Relaxed structures from a DFT study of these cases:
- Ga in place of one Mo atom in the top plane of the stepped Mo(321) surface
- Ga in place of one Mo atom 0.7 Å below the stepped Mo(321) surface
- Ga in place of one Mo atom 2.3 Å below the stepped Mo(321) surface
- Ga in place of one Mo atom 4.0 Å below the stepped Mo(321) surface

They can include metastable forms, forms that only their symmetry keeps from distorting, and reference structures, such as a clean host or a free molecule. Many lattices were held, and may come from another functional. Learned potentials proposed many of the starting structures, and made any amorphous part.

A slab (1 Ga and 38 Mo atoms), relaxed in rev-vdW-DF2 with the first 12 atoms held:
39
Lattice="8.1806 0 0 -3.6358 6.802 0 0 0 23.6" pbc="T T F"
Mo 0.909 1.943 5.5
Mo 3.636 1.943 5.5
Mo 6.363 1.943 5.5
Mo 0 4.373 6.341
Mo 2.727 4.373 6.341
Mo 5.454 4.373 6.341
Mo 0 0 7.183
Mo 2.727 0 7.183
Mo 5.454 0 7.183
Mo -0.909 2.429 8.025
Mo 1.818 2.429 8.025
Mo 4.545 2.429 8.025
Mo -1.85 4.845 8.811
Mo 0.875 4.847 8.81
Mo 3.608 4.839 8.808
Mo 0.878 0.466 9.678
Mo 3.608 0.469 9.688
Mo 6.33 0.466 9.687
Mo -0.011 2.905 10.508
Mo 2.711 2.911 10.53
Mo 5.447 2.909 10.53
Mo -0.905 5.344 11.381
Mo 1.823 5.345 11.374
Mo 4.548 5.347 11.38
Mo 7.291 0.949 12.239
Mo 1.819 0.961 12.228
Mo 4.548 0.96 12.223
Mo 3.623 3.4 13.04
Mo 6.338 3.37 12.994
Mo 0.87 3.401 13.073
Mo -2.736 5.765 13.94
Mo 2.697 5.827 13.914
Mo 0.009 5.861 13.91
Mo -0.027 1.408 14.626
Mo 2.662 1.442 14.619
Mo 5.409 1.494 14.641
Mo 1.776 3.823 15.35
Mo 4.442 3.848 15.357
Ga -0.966 3.869 15.525

A slab (1 Ga and 38 Mo atoms), relaxed in rev-vdW-DF2 with the first 12 atoms held:
39
Lattice="8.1806 0 0 -3.6358 6.802 0 0 0 23.6" pbc="T T F"
Mo 0.909 1.943 5.5
Mo 3.636 1.943 5.5
Mo 6.363 1.943 5.5
Mo 0 4.373 6.341
Mo 2.727 4.373 6.341
Mo 5.454 4.373 6.341
Mo 0 0 7.183
Mo 2.727 0 7.183
Mo 5.454 0 7.183
Mo -0.909 2.429 8.025
Mo 1.818 2.429 8.025
Mo 4.545 2.429 8.025
Mo -1.85 4.848 8.805
Mo 0.878 4.85 8.814
Mo 3.599 4.852 8.815
Mo 0.887 0.464 9.672
Mo 3.609 0.467 9.693
Mo 6.342 0.475 9.685
Mo -0.018 2.916 10.512
Mo 2.71 2.915 10.512
Mo 5.436 2.916 10.517
Mo -0.904 5.344 11.381
Mo 1.823 5.335 11.394
Mo 4.556 5.336 11.374
Mo 7.277 0.946 12.186
Mo 1.803 0.981 12.239
Mo 4.548 0.973 12.219
Mo -1.794 3.363 13.041
Mo 3.64 3.413 13.042
Mo 0.912 3.395 13.05
Mo -2.723 5.814 13.919
Mo -0.033 5.832 13.933
Mo 2.713 5.87 13.934
Mo 2.686 1.413 14.622
Mo 5.374 1.473 14.612
Ga -0.065 1.332 14.924
Mo 1.739 3.754 15.352
Mo -0.996 3.872 15.359
Mo 4.464 3.869 15.361

A slab (1 Ga and 38 Mo atoms), relaxed in rev-vdW-DF2 with the first 12 atoms held:
39
Lattice="8.1806 0 0 -3.6358 6.802 0 0 0 23.6" pbc="T T F"
Mo 0.909 1.943 5.5
Mo 3.636 1.943 5.5
Mo 6.363 1.943 5.5
Mo 0 4.373 6.341
Mo 2.727 4.373 6.341
Mo 5.454 4.373 6.341
Mo 0 0 7.183
Mo 2.727 0 7.183
Mo 5.454 0 7.183
Mo -0.909 2.429 8.025
Mo 1.818 2.429 8.025
Mo 4.545 2.429 8.025
Mo -1.852 4.847 8.812
Mo 0.877 4.847 8.801
Mo 3.602 4.847 8.807
Mo 0.88 0.467 9.672
Mo 3.605 0.459 9.674
Mo 6.339 0.459 9.682
Mo -0.016 2.912 10.542
Mo 2.716 2.906 10.507
Mo 5.428 2.898 10.491
Mo 1.828 5.343 11.374
Mo 4.563 5.333 11.395
Mo -0.886 5.377 11.351
Mo 7.29 0.945 12.199
Mo 1.842 0.951 12.226
Mo 4.572 0.98 12.229
Ga -1.801 3.406 13.017
Mo 0.948 3.395 13.03
Mo 3.624 3.392 13.034
Mo -2.754 5.828 13.929
Mo -0.032 5.758 13.94
Mo 2.702 5.82 13.938
Mo 2.64 1.412 14.643
Mo 5.347 1.4 14.628
Mo -0.114 1.512 14.583
Mo 4.561 3.822 15.298
Mo 1.791 3.816 15.417
Mo -0.79 3.9 15.466

A slab (1 Ga and 38 Mo atoms), relaxed in rev-vdW-DF2 with the first 12 atoms held:
39
Lattice="8.1806 0 0 -3.6358 6.802 0 0 0 23.6" pbc="T T F"
Mo 0.909 1.943 5.5
Mo 3.636 1.943 5.5
Mo 6.363 1.943 5.5
Mo 0 4.373 6.341
Mo 2.727 4.373 6.341
Mo 5.454 4.373 6.341
Mo 0 0 7.183
Mo 2.727 0 7.183
Mo 5.454 0 7.183
Mo -0.909 2.429 8.025
Mo 1.818 2.429 8.025
Mo 4.545 2.429 8.025
Mo 0.867 4.845 8.803
Mo 3.592 4.835 8.789
Mo -1.864 4.854 8.834
Mo 6.349 0.445 9.699
Mo 0.901 0.498 9.669
Mo 3.609 0.474 9.669
Mo -0.017 2.899 10.514
Mo 2.725 2.935 10.532
Mo 5.445 2.885 10.505
Ga 4.54 5.336 11.346
Mo -0.881 5.34 11.381
Mo 1.773 5.34 11.367
Mo 1.806 0.936 12.21
Mo 4.545 0.96 12.224
Mo 7.266 0.98 12.233
Mo 6.351 3.398 13.033
Mo 0.9 3.39 13.055
Mo 3.618 3.364 13.054
Mo -2.744 5.836 13.925
Mo -0.042 5.815 13.939
Mo 2.7 5.811 13.866
Mo -0.075 1.443 14.625
Mo 2.656 1.437 14.638
Mo 5.361 1.426 14.643
Mo -0.986 3.849 15.371
Mo 4.515 3.842 15.368
Mo 1.778 3.857 15.359
